Relaxed surfaces of Ba2BiInSe5 (Pnma)

Miller indices refer to the conventional cell with roughly a = 12.8 Å, b = 9.3 Å, c = 9.5 Å. A slab's termination, or an adsorbate's site, needn't be the most stable one. Unless it was free, the lattice is the bulk crystal's, which may come from another functional.

A (011) slab (16 Ba, 8 Bi, 8 In and 40 Se atoms), relaxed in r2SCAN+rVV10:
72
Lattice="12.876 0 0 0 13.2229 0 0 0 27.3591" pbc="T T F"
Se 9.28 5.514 8.023
Se 10.034 12.125 8.023
Ba 10.606 2.256 8.172
Ba 8.709 8.867 8.172
Se 7.23 2.017 8.261
Se 12.084 8.628 8.261
Se 12.666 4.967 8.515
Se 6.648 11.578 8.515
Bi 6.803 4.772 8.554
Bi 12.511 11.384 8.554
Se 0.789 0.92 9.407
Se 5.649 7.532 9.407
In 1.354 3.417 9.665
Se 3.853 3.722 9.673
In 5.084 10.028 9.665
Se 2.585 10.333 9.673
Ba 4.185 0.362 9.792
Ba 2.253 6.973 9.792
In 7.654 2.241 10.79
In 11.66 8.853 10.79
Ba 10.602 5.278 11.182
Ba 8.712 11.889 11.182
Se 10.151 1.917 11.326
Se 7.156 4.75 11.273
Se 9.163 8.529 11.326
Se 12.158 11.361 11.273
Se 6.293 0.799 12.344
Bi 0.319 1.02 12.254
Se 0.776 3.737 12.297
Se 0.145 7.411 12.344
Bi 6.119 7.631 12.254
Se 5.662 10.348 12.297
Se 2.823 0.3 12.872
Ba 4.168 3.51 12.898
Se 3.615 6.911 12.872
Ba 2.271 10.122 12.898
Ba 8.709 1.915 14.461
Se 10.053 5.125 14.487
Ba 10.606 8.526 14.461
Se 9.261 11.736 14.487
Se 6.583 4.625 15.015
Se 12.731 11.237 15.015
Se 12.1 1.688 15.062
Bi 12.557 4.405 15.106
Se 7.214 8.299 15.062
Bi 6.757 11.016 15.106
Se 2.725 3.507 16.033
Se 3.713 10.119 16.033
Se 5.72 0.675 16.086
Se 0.718 7.286 16.086
Ba 2.274 0.147 16.177
Ba 4.164 6.758 16.177
In 5.222 3.183 16.569
In 1.216 9.795 16.569
Ba 8.691 5.063 17.567
Ba 10.623 11.674 17.567
Se 9.023 1.703 17.686
In 11.522 2.008 17.694
Se 10.291 8.314 17.686
In 7.792 8.619 17.694
Se 12.087 4.505 17.952
Se 7.227 11.116 17.952
Se 0.21 0.458 18.844
Bi 6.073 0.653 18.805
Se 6.228 7.07 18.844
Bi 0.365 7.264 18.805
Se 5.646 3.408 19.098
Se 0.792 10.02 19.098
Ba 2.271 3.169 19.188
Ba 4.167 9.78 19.188
Se 2.842 6.522 19.336
Se 3.596 13.134 19.336

A (100) slab (8 Ba, 4 Bi, 4 In and 20 Se atoms), relaxed in r2SCAN+rVV10:
36
Lattice="9.1806 0 0 0 9.5163 0 0 0 28.9729" pbc="T T F"
Se 2.295 0.838 8.252
Bi 2.295 4.512 8.516
Se 0.31 6.333 8.765
Se 4.28 6.333 8.765
In 2.295 7.989 9.122
Ba 0.083 1.194 10.629
Ba 4.507 1.194 10.629
Se 6.885 3.604 10.638
Se 2.295 3.701 11.057
Se 6.885 8.467 11.526
Se 2.295 8.421 11.773
Ba 0.054 5.987 12.142
Ba 4.536 5.987 12.142
In 6.885 3.217 13.14
Se 4.894 1.685 13.853
Se 8.877 1.685 13.853
Bi 6.885 9.278 14.137
Se 2.295 4.22 14.447
Se 6.885 5.296 14.526
Bi 2.295 0.238 14.836
Se 0.304 7.832 15.12
Se 4.286 7.832 15.12
In 2.295 6.3 15.833
Ba 4.645 3.53 16.831
Ba 9.126 3.53 16.831
Se 6.885 1.096 17.2
Se 2.295 1.05 17.447
Se 6.885 5.815 17.916
Se 2.295 5.912 18.335
Ba 4.673 8.323 18.344
Ba 9.098 8.323 18.344
In 6.885 1.527 19.851
Se 4.9 3.183 20.208
Se 8.87 3.183 20.208
Bi 6.885 5.005 20.457
Se 6.885 8.678 20.721

A (210) slab (16 Ba, 8 Bi, 8 In and 40 Se atoms), relaxed in r2SCAN+rVV10:
72
Lattice="9.5163 0 0 0 22.426 0 0 0 24.8573" pbc="T T F"
Se 7.994 7.675 7.838
Se 6.281 18.888 7.838
Se 0.832 10.769 8.132
Se 3.926 21.982 8.132
Ba 5.918 2.34 8.215
Ba 8.356 13.553 8.215
Se 4.159 5.358 8.338
Se 0.599 16.571 8.338
Bi 0.328 5.794 8.679
Bi 4.43 17.007 8.679
Se 8.31 0.106 8.797
Se 5.965 11.319 8.797
In 6.297 6.346 9.224
Ba 3.529 8.957 9.204
In 7.977 17.559 9.224
Ba 1.229 20.17 9.204
Se 1.642 3.013 9.412
Se 3.116 14.226 9.412
In 3.171 1.031 10.031
Se 7.911 4.385 10.012
In 1.587 12.244 10.031
Se 6.363 15.598 10.012
Ba 8.298 9.698 10.586
Ba 5.977 20.911 10.586
Bi 9.241 1.625 10.81
Se 1.146 7.142 10.801
Bi 5.033 12.838 10.81
Se 3.613 18.355 10.801
Se 5.23 1.887 11.282
Se 9.044 13.1 11.282
Se 5.748 7.586 11.428
Se 8.526 18.799 11.428
Ba 3.536 4.894 11.667
Se 3.119 10.983 11.693
Ba 1.222 16.107 11.667
Se 1.639 22.196 11.693
Ba 8.294 6.072 13.19
Se 6.398 11.195 13.165
Ba 5.98 17.285 13.19
Se 7.877 22.408 13.165
Se 0.99 3.379 13.429
Se 3.768 14.592 13.429
Se 0.472 9.079 13.575
Se 4.286 20.292 13.575
Bi 4.483 9.341 14.047
Bi 0.275 20.554 14.047
Se 5.904 3.823 14.057
Se 8.371 15.036 14.057
Ba 3.54 1.267 14.271
Ba 1.219 12.48 14.271
Se 3.153 6.581 14.846
In 7.929 9.934 14.826
Se 1.605 17.794 14.846
In 6.345 21.147 14.826
Se 6.4 7.952 15.445
Se 7.874 19.165 15.445
In 1.539 4.619 15.633
In 3.219 15.832 15.633
Ba 8.287 2.009 15.653
Ba 5.987 13.222 15.653
Se 3.552 10.86 16.061
Se 1.206 22.073 16.061
Bi 5.086 5.171 16.178
Bi 9.188 16.384 16.178
Se 8.917 5.607 16.52
Se 5.357 16.82 16.52
Ba 1.16 8.625 16.642
Ba 3.598 19.838 16.642
Se 5.59 0.197 16.726
Se 8.685 11.41 16.726
Se 3.236 3.29 17.02
Se 1.522 14.503 17.02

A (010) slab (16 Ba, 8 Bi, 8 In and 40 Se atoms), relaxed in r2SCAN+rVV10:
72
Lattice="9.5163 0 0 0 12.876 0 0 0 34.0383" pbc="T T F"
Se 3.131 5.728 7.954
Se 1.627 12.166 7.954
Ba 3.626 2.339 8.339
Ba 1.132 8.777 8.339
In 1.494 5.196 9.899
In 3.264 11.634 9.899
Bi 5.005 6.163 10.137
Bi 9.27 12.601 10.137
Se 5.242 0.267 10.196
Se 9.033 6.705 10.196
Se 1.184 2.71 10.292
Se 5.826 3.654 10.262
Se 3.574 9.148 10.292
Se 8.449 10.092 10.262
Se 3.056 5.811 12
Se 1.702 12.249 12
Ba 8.357 4.215 12.419
Ba 5.917 10.653 12.419
Ba 3.602 2.366 12.499
Ba 1.156 8.804 12.499
Se 7.934 0.8 12.698
Se 6.34 7.238 12.698
Bi 0.349 0.335 14.678
In 6.362 1.265 14.713
Se 5.861 3.767 14.723
Se 0.481 6.3 14.731
Bi 4.41 6.773 14.678
In 7.913 7.703 14.713
Se 8.413 10.205 14.723
Se 4.277 12.738 14.731
Se 1.177 2.877 14.76
Se 3.581 9.315 14.76
Se 7.933 0.751 16.682
Se 6.342 7.189 16.682
Ba 8.35 4.162 16.933
Ba 5.924 10.6 16.933
Ba 3.592 2.276 17.105
Ba 1.166 8.714 17.105
Se 3.174 5.687 17.356
Se 1.584 12.125 17.356
Se 5.24 0.138 19.308
Se 1.103 2.671 19.315
Se 5.935 3.561 19.278
In 1.604 5.173 19.325
Se 9.035 6.576 19.308
Se 3.655 9.109 19.315
Se 8.339 9.999 19.278
In 3.155 11.611 19.325
Bi 5.107 6.104 19.36
Bi 9.168 12.542 19.36
Se 3.176 5.638 21.34
Se 1.582 12.076 21.34
Ba 8.36 4.072 21.539
Ba 5.914 10.51 21.539
Ba 3.599 2.223 21.619
Ba 1.159 8.661 21.619
Se 7.814 0.627 22.039
Se 6.46 7.065 22.039
Se 5.942 3.728 23.747
Se 8.332 10.166 23.747
Se 1.068 2.784 23.777
Se 0.484 6.171 23.842
Se 3.691 9.222 23.777
Se 4.274 12.609 23.842
Bi 0.247 0.275 23.901
Bi 4.512 6.713 23.901
In 6.252 1.242 24.139
In 8.023 7.68 24.139
Ba 8.385 4.099 25.699
Ba 5.89 10.537 25.699
Se 7.889 0.71 26.084
Se 6.385 7.148 26.084
